Relaxed structures from a DFT study of an ordered alloy with C on 1 of 32 Si sites in Si (Fd-3m); neutral Si31C cell of symmetry I-43m, in shear on (111) along [11-2]

They can include metastable forms, forms that only their symmetry keeps from distorting, and reference structures, such as a clean host or a free molecule. Many lattices were held, and may come from another functional.

The crystal with its guest (Si31C), relaxed in PBEsol with its shear strain held at 29.75% and its other strains free:
{"group": "Cm", "cell": {"a": 8.859, "b": 15.582, "c": 9.62, "beta": 117.21}, "sites": [["C", "2a", 0.499, 0.5, 0], ["Si", "2a", 0.0002, 0, 0.7963], ["Si", "2a", 0.0123, 0.5, 0.0002], ["Si", "2a", 0.2033, 0, 0.2034], ["Si", "2a", 0.2398, 0.5, 0.2625], ["Si", "2a", 0.2511, 0, 0.4747], ["Si", "2a", 0.2768, 0.5, 0.5256], ["Si", "2a", 0.477, 0, 0.7372], ["Si", "4b", 0.0078, 0.2385, 0.0002], ["Si", "4b", 0.1143, 0.379, 0.4982], ["Si", "4b", 0.1159, 0.1211, 0.5015], ["Si", "4b", 0.1319, 0.1206, 0.756], ["Si", "4b", 0.1355, 0.3784, 0.7539], ["Si", "4b", 0.248, 0.2499, 0.2491], ["Si", "4b", 0.2515, 0.25, 0.5001], ["Si", "4b", 0.3759, 0.1204, 0.2443], ["Si", "4b", 0.3771, 0.131, 0.9998], ["Si", "4b", 0.3819, 0.3783, 0.2466], ["Si", "4b", 0.3819, 0.3956, 0], ["Si", "4b", 0.4986, 0.25, 0.7505]]}

The crystal with its guest (Si31C), relaxed in PBEsol with its shear strain held at 26.5% and its other strains free:
{"group": "Cm", "cell": {"a": 9.069, "b": 15.559, "c": 9.568, "beta": 117.91}, "sites": [["C", "2a", 0.0005, 0, 0.9999], ["Si", "2a", 0.0187, 0.5, 0.2618], ["Si", "2a", 0.2274, 0, 0.4769], ["Si", "2a", 0.2508, 0.5, 0.5228], ["Si", "2a", 0.2576, 0, 0.7393], ["Si", "2a", 0.2949, 0.5, 0.795], ["Si", "2a", 0.4909, 0, 0.9998], ["Si", "2a", 0.4997, 0.5, 0.2056], ["Si", "4b", 0.0004, 0.2505, 0.2491], ["Si", "4b", 0.1153, 0.1049, 0], ["Si", "4b", 0.1182, 0.1218, 0.7534], ["Si", "4b", 0.1241, 0.3696, 0.0003], ["Si", "4b", 0.1262, 0.3793, 0.7554], ["Si", "4b", 0.2485, 0.25, 0.4998], ["Si", "4b", 0.2516, 0.2497, 0.7516], ["Si", "4b", 0.3642, 0.1216, 0.2457], ["Si", "4b", 0.3702, 0.3789, 0.2438], ["Si", "4b", 0.383, 0.3783, 0.4984], ["Si", "4b", 0.3845, 0.1215, 0.5022], ["Si", "4b", 0.4936, 0.2603, 0.9997]]}

The crystal with its guest (Si31C), relaxed in RPBE with the lattice free:
{"group": "I-43m", "cell": {"a": 10.851}, "sites": [["C", "2a", 0, 0, 0], ["Si", "6b", 0, 0, 0.5], ["Si", "8c", 0.1074, 0.1074, 0.1074], ["Si", "24g", 0.0007, 0.2442, 0.7558], ["Si", "24g", 0.1249, 0.372, 0.372]]}

The crystal with its guest (Si31C), relaxed in RPBE with its shear strain held at 1.4% and its other strains free:
{"group": "Cm", "cell": {"a": 10.769, "b": 15.365, "c": 9.4, "beta": 124.78}, "sites": [["C", "2a", 0, 0, 0], ["Si", "2a", 0, 0, 0.7853], ["Si", "2a", 0.0002, 0.5, 0.0001], ["Si", "2a", 0.2146, 0, 0.2145], ["Si", "2a", 0.2437, 0, 0.4883], ["Si", "2a", 0.2526, 0.5, 0.2559], ["Si", "2a", 0.2554, 0.5, 0.5119], ["Si", "2a", 0.4966, 0, 0.7438], ["Si", "4b", 0.0009, 0.2442, 0.0001], ["Si", "4b", 0.0042, 0.2515, 0.7527], ["Si", "4b", 0.1203, 0.3765, 0.4969], ["Si", "4b", 0.1227, 0.1225, 0.7566], ["Si", "4b", 0.1233, 0.1235, 0.5029], ["Si", "4b", 0.1334, 0.3782, 0.7551], ["Si", "4b", 0.2501, 0.25, 0.5001], ["Si", "4b", 0.2514, 0.2515, 0.247], ["Si", "4b", 0.3663, 0.1225, 0.2437], ["Si", "4b", 0.375, 0.128, 0.9999], ["Si", "4b", 0.3784, 0.3782, 0.2452], ["Si", "4b", 0.3924, 0.3926, 0]]}

The crystal with its guest (Si31C), relaxed in RPBE with its shear strain held at 3.5% and its other strains free:
{"group": "Cm", "cell": {"a": 10.646, "b": 15.397, "c": 9.406, "beta": 124.06}, "sites": [["C", "2a", 0.0001, 0, 0], ["Si", "2a", 0.0002, 0, 0.7855], ["Si", "2a", 0.0005, 0.5, 0.0002], ["Si", "2a", 0.2143, 0, 0.214], ["Si", "2a", 0.2439, 0, 0.4878], ["Si", "2a", 0.252, 0.5, 0.2559], ["Si", "2a", 0.2562, 0.5, 0.5126], ["Si", "2a", 0.4959, 0, 0.7435], ["Si", "4b", 0.0013, 0.244, 0.0003], ["Si", "4b", 0.0038, 0.2515, 0.7525], ["Si", "4b", 0.1201, 0.3765, 0.497], ["Si", "4b", 0.1229, 0.1235, 0.5025], ["Si", "4b", 0.1233, 0.1226, 0.7567], ["Si", "4b", 0.1336, 0.3782, 0.7551], ["Si", "4b", 0.2504, 0.25, 0.5002], ["Si", "4b", 0.251, 0.2514, 0.2468], ["Si", "4b", 0.3667, 0.1224, 0.2439], ["Si", "4b", 0.3748, 0.1281, 0.9997], ["Si", "4b", 0.3788, 0.3782, 0.2456], ["Si", "4b", 0.392, 0.3927, 0.9999]]}

The crystal with its guest (Si31C), relaxed in RPBE with its shear strain held at 7% and its other strains free:
{"group": "Cm", "cell": {"a": 10.435, "b": 15.455, "c": 9.426, "beta": 122.92}, "sites": [["C", "2a", 0.0003, 0, 0.0001], ["Si", "2a", 0.0005, 0, 0.7859], ["Si", "2a", 0.001, 0.5, 0.0003], ["Si", "2a", 0.2138, 0, 0.2132], ["Si", "2a", 0.2442, 0, 0.487], ["Si", "2a", 0.2511, 0.5, 0.256], ["Si", "2a", 0.2573, 0.5, 0.5136], ["Si", "2a", 0.4949, 0, 0.743], ["Si", "4b", 0.0018, 0.2438, 0.0005], ["Si", "4b", 0.0032, 0.2514, 0.7522], ["Si", "4b", 0.1197, 0.3766, 0.4971], ["Si", "4b", 0.1222, 0.1234, 0.502], ["Si", "4b", 0.124, 0.1227, 0.7568], ["Si", "4b", 0.1338, 0.3782, 0.755], ["Si", "4b", 0.2505, 0.2513, 0.2466], ["Si", "4b", 0.2506, 0.25, 0.5003], ["Si", "4b", 0.3673, 0.1224, 0.2442], ["Si", "4b", 0.3746, 0.1282, 0.9995], ["Si", "4b", 0.3792, 0.3781, 0.2462], ["Si", "4b", 0.3915, 0.3928, 0.9999]]}

The crystal with its guest (Si31C), relaxed in RPBE with its shear strain held at 10.5% and its other strains free:
{"group": "Cm", "cell": {"a": 10.221, "b": 15.506, "c": 9.459, "beta": 121.86}, "sites": [["C", "2a", 0.0003, 0, 0.0001], ["Si", "2a", 0.0006, 0, 0.7865], ["Si", "2a", 0.0016, 0.5, 0.0004], ["Si", "2a", 0.2133, 0, 0.2127], ["Si", "2a", 0.2447, 0, 0.4864], ["Si", "2a", 0.2501, 0.5, 0.256], ["Si", "2a", 0.2587, 0.5, 0.5145], ["Si", "2a", 0.4938, 0, 0.7426], ["Si", "4b", 0.0023, 0.2435, 0.0006], ["Si", "4b", 0.0026, 0.2514, 0.7519], ["Si", "4b", 0.1192, 0.3768, 0.4972], ["Si", "4b", 0.1215, 0.1233, 0.5017], ["Si", "4b", 0.1246, 0.1227, 0.7568], ["Si", "4b", 0.1342, 0.3782, 0.755], ["Si", "4b", 0.2499, 0.2513, 0.2465], ["Si", "4b", 0.2509, 0.25, 0.5004], ["Si", "4b", 0.3681, 0.1224, 0.2444], ["Si", "4b", 0.3743, 0.1283, 0.9994], ["Si", "4b", 0.3797, 0.3781, 0.2466], ["Si", "4b", 0.391, 0.3929, 0.9999]]}

The crystal with its guest (Si31C), relaxed in RPBE with its shear strain held at 14% and its other strains free:
{"group": "Cm", "cell": {"a": 10.002, "b": 15.56, "c": 9.499, "beta": 120.88}, "sites": [["C", "2a", 0.0004, 0, 0.0001], ["Si", "2a", 0.0006, 0, 0.7872], ["Si", "2a", 0.0024, 0.5, 0.0005], ["Si", "2a", 0.2124, 0, 0.2118], ["Si", "2a", 0.2454, 0, 0.4856], ["Si", "2a", 0.2491, 0.5, 0.2564], ["Si", "2a", 0.2602, 0.5, 0.5154], ["Si", "2a", 0.4924, 0, 0.7422], ["Si", "4b", 0.0021, 0.2514, 0.7517], ["Si", "4b", 0.0029, 0.2431, 0.0006], ["Si", "4b", 0.1187, 0.377, 0.4974], ["Si", "4b", 0.1207, 0.1232, 0.5014], ["Si", "4b", 0.1254, 0.1226, 0.7567], ["Si", "4b", 0.1345, 0.3782, 0.7549], ["Si", "4b", 0.2495, 0.2512, 0.2466], ["Si", "4b", 0.2512, 0.25, 0.5004], ["Si", "4b", 0.3688, 0.1223, 0.2445], ["Si", "4b", 0.3742, 0.1285, 0.9993], ["Si", "4b", 0.3803, 0.3781, 0.2468], ["Si", "4b", 0.3903, 0.3931, 0.9999]]}

The crystal with its guest (Si31C), relaxed in RPBE with its shear strain held at 17.5% and its other strains free:
{"group": "Cm", "cell": {"a": 9.775, "b": 15.613, "c": 9.543, "beta": 119.95}, "sites": [["C", "2a", 0.0005, 0, 0.0001], ["Si", "2a", 0.0003, 0, 0.7882], ["Si", "2a", 0.0035, 0.5, 0.0006], ["Si", "2a", 0.2109, 0, 0.2107], ["Si", "2a", 0.2462, 0, 0.4846], ["Si", "2a", 0.2478, 0.5, 0.2568], ["Si", "2a", 0.2621, 0.5, 0.5164], ["Si", "2a", 0.4905, 0, 0.7416], ["Si", "4b", 0.0016, 0.2513, 0.7516], ["Si", "4b", 0.0036, 0.2427, 0.0006], ["Si", "4b", 0.118, 0.3772, 0.4974], ["Si", "4b", 0.12, 0.123, 0.5014], ["Si", "4b", 0.1261, 0.1224, 0.7565], ["Si", "4b", 0.135, 0.3783, 0.7549], ["Si", "4b", 0.2491, 0.2511, 0.2468], ["Si", "4b", 0.2515, 0.25, 0.5005], ["Si", "4b", 0.3697, 0.122, 0.2447], ["Si", "4b", 0.3741, 0.1288, 0.9993], ["Si", "4b", 0.3808, 0.3781, 0.2469], ["Si", "4b", 0.3895, 0.3934, 0.9999]]}

The crystal with its guest (Si31C), relaxed in RPBE with its shear strain held at 21% and its other strains free:
{"group": "Cm", "cell": {"a": 9.549, "b": 15.652, "c": 9.598, "beta": 119.12}, "sites": [["C", "2a", 0.4996, 0.5, 0], ["Si", "2a", 0.0002, 0, 0.2105], ["Si", "2a", 0.0117, 0.5, 0.2588], ["Si", "2a", 0.2355, 0, 0.4824], ["Si", "2a", 0.2525, 0.5, 0.5168], ["Si", "2a", 0.2539, 0, 0.7424], ["Si", "2a", 0.2908, 0.5, 0.7905], ["Si", "2a", 0.495, 0, 0.9996], ["Si", "4b", 0.1117, 0.1061, 0], ["Si", "4b", 0.1185, 0.1218, 0.7531], ["Si", "4b", 0.1259, 0.3708, 0.0006], ["Si", "4b", 0.1293, 0.3783, 0.7553], ["Si", "4b", 0.2483, 0.25, 0.4996], ["Si", "4b", 0.2512, 0.249, 0.7528], ["Si", "4b", 0.3644, 0.1217, 0.2453], ["Si", "4b", 0.373, 0.3779, 0.2437], ["Si", "4b", 0.3809, 0.3774, 0.4986], ["Si", "4b", 0.3828, 0.1225, 0.5025], ["Si", "4b", 0.4956, 0.2579, 0.9995], ["Si", "4b", 0.499, 0.2489, 0.2485]]}

The crystal with its guest (Si31C), relaxed in RPBE with its shear strain held at 24.5% and its other strains free:
{"group": "Cm", "cell": {"a": 9.326, "b": 15.687, "c": 9.657, "beta": 118.31}, "sites": [["C", "2a", 0.4998, 0.5, 0.0001], ["Si", "2a", 0.0007, 0, 0.209], ["Si", "2a", 0.0142, 0.5, 0.2593], ["Si", "2a", 0.2327, 0, 0.4814], ["Si", "2a", 0.2511, 0.5, 0.5181], ["Si", "2a", 0.2556, 0, 0.7418], ["Si", "2a", 0.2927, 0.5, 0.7918], ["Si", "2a", 0.4932, 0, 0.9996], ["Si", "4b", 0.1132, 0.1058, 0.0001], ["Si", "4b", 0.1178, 0.1218, 0.7531], ["Si", "4b", 0.1257, 0.3705, 0.0004], ["Si", "4b", 0.1282, 0.3786, 0.7555], ["Si", "4b", 0.2482, 0.25, 0.4996], ["Si", "4b", 0.2515, 0.2492, 0.7523], ["Si", "4b", 0.364, 0.1216, 0.2458], ["Si", "4b", 0.3718, 0.3783, 0.2436], ["Si", "4b", 0.3819, 0.3778, 0.4985], ["Si", "4b", 0.3837, 0.1221, 0.5023], ["Si", "4b", 0.4945, 0.2586, 0.9996], ["Si", "4b", 0.4996, 0.2491, 0.2486]]}

The crystal with its guest (Si31C), relaxed in RPBE with its shear strain held at 31.5% and its other strains free:
{"group": "Cm", "cell": {"a": 8.867, "b": 15.778, "c": 9.777, "beta": 116.85}, "sites": [["C", "2a", 0.4996, 0.5, 0.9998], ["Si", "2a", 0.0113, 0.5, 0.0002], ["Si", "2a", 0.2042, 0, 0.2053], ["Si", "2a", 0.2403, 0.5, 0.2607], ["Si", "2a", 0.2514, 0, 0.4778], ["Si", "2a", 0.2735, 0.5, 0.5221], ["Si", "2a", 0.4793, 0, 0.7391], ["Si", "2a", 0.4988, 0.5, 0.7942], ["Si", "4b", 0.008, 0.2395, 0.0002], ["Si", "4b", 0.1142, 0.3785, 0.4982], ["Si", "4b", 0.116, 0.1216, 0.5016], ["Si", "4b", 0.1312, 0.1211, 0.7559], ["Si", "4b", 0.1362, 0.3784, 0.7536], ["Si", "4b", 0.2477, 0.2502, 0.2489], ["Si", "4b", 0.2522, 0.25, 0.5001], ["Si", "4b", 0.3752, 0.121, 0.2442], ["Si", "4b", 0.3756, 0.1306, 0.9998], ["Si", "4b", 0.3828, 0.3783, 0.2468], ["Si", "4b", 0.3829, 0.3952, 0.0001], ["Si", "4b", 0.4988, 0.2497, 0.7511]]}

The crystal with its guest (Si31C), relaxed in RPBE with its shear strain held at 35% and its other strains free:
{"group": "Cm", "cell": {"a": 8.638, "b": 15.805, "c": 9.819, "beta": 115.93}, "sites": [["C", "2a", 0.0009, 0, 0.0002], ["Si", "2a", 0.0004, 0, 0.2036], ["Si", "2a", 0.0269, 0.5, 0.2629], ["Si", "2a", 0.2214, 0, 0.4743], ["Si", "2a", 0.247, 0.5, 0.5255], ["Si", "2a", 0.2641, 0, 0.7374], ["Si", "2a", 0.2975, 0.5, 0.7969], ["Si", "2a", 0.4846, 0, 0.9998], ["Si", "4b", 0.0025, 0.2496, 0.2496], ["Si", "4b", 0.1177, 0.1216, 0.753], ["Si", "4b", 0.1209, 0.1041, 0], ["Si", "4b", 0.1216, 0.3795, 0.7558], ["Si", "4b", 0.1224, 0.3685, 0.0003], ["Si", "4b", 0.2477, 0.2499, 0.4998], ["Si", "4b", 0.2529, 0.2505, 0.7506], ["Si", "4b", 0.3644, 0.1215, 0.2464], ["Si", "4b", 0.3655, 0.3794, 0.2441], ["Si", "4b", 0.3859, 0.3789, 0.499], ["Si", "4b", 0.3872, 0.121, 0.5013], ["Si", "4b", 0.4899, 0.2622, 0.9997]]}

The crystal with its guest (Si31C), relaxed in RPBE with its shear strain held at 28% and its other strains free:
{"group": "Cm", "cell": {"a": 9.092, "b": 15.754, "c": 9.713, "beta": 117.56}, "sites": [["C", "2a", 0, 0, 0], ["Si", "2a", 0.0085, 0.5, 0.0002], ["Si", "2a", 0.2063, 0, 0.2071], ["Si", "2a", 0.2427, 0.5, 0.2592], ["Si", "2a", 0.2495, 0, 0.4802], ["Si", "2a", 0.2698, 0.5, 0.5201], ["Si", "2a", 0.4833, 0, 0.74], ["Si", "2a", 0.4993, 0.5, 0.7924], ["Si", "4b", 0.0064, 0.2406, 0.0003], ["Si", "4b", 0.1155, 0.3781, 0.498], ["Si", "4b", 0.1172, 0.122, 0.5016], ["Si", "4b", 0.1293, 0.1215, 0.7561], ["Si", "4b", 0.1361, 0.3783, 0.7539], ["Si", "4b", 0.2482, 0.2505, 0.2481], ["Si", "4b", 0.252, 0.25, 0.5002], ["Si", "4b", 0.3733, 0.1212, 0.2444], ["Si", "4b", 0.3748, 0.13, 0.9997], ["Si", "4b", 0.3824, 0.3782, 0.2469], ["Si", "4b", 0.3853, 0.3946, 0], ["Si", "4b", 0.4997, 0.2494, 0.7513]]}
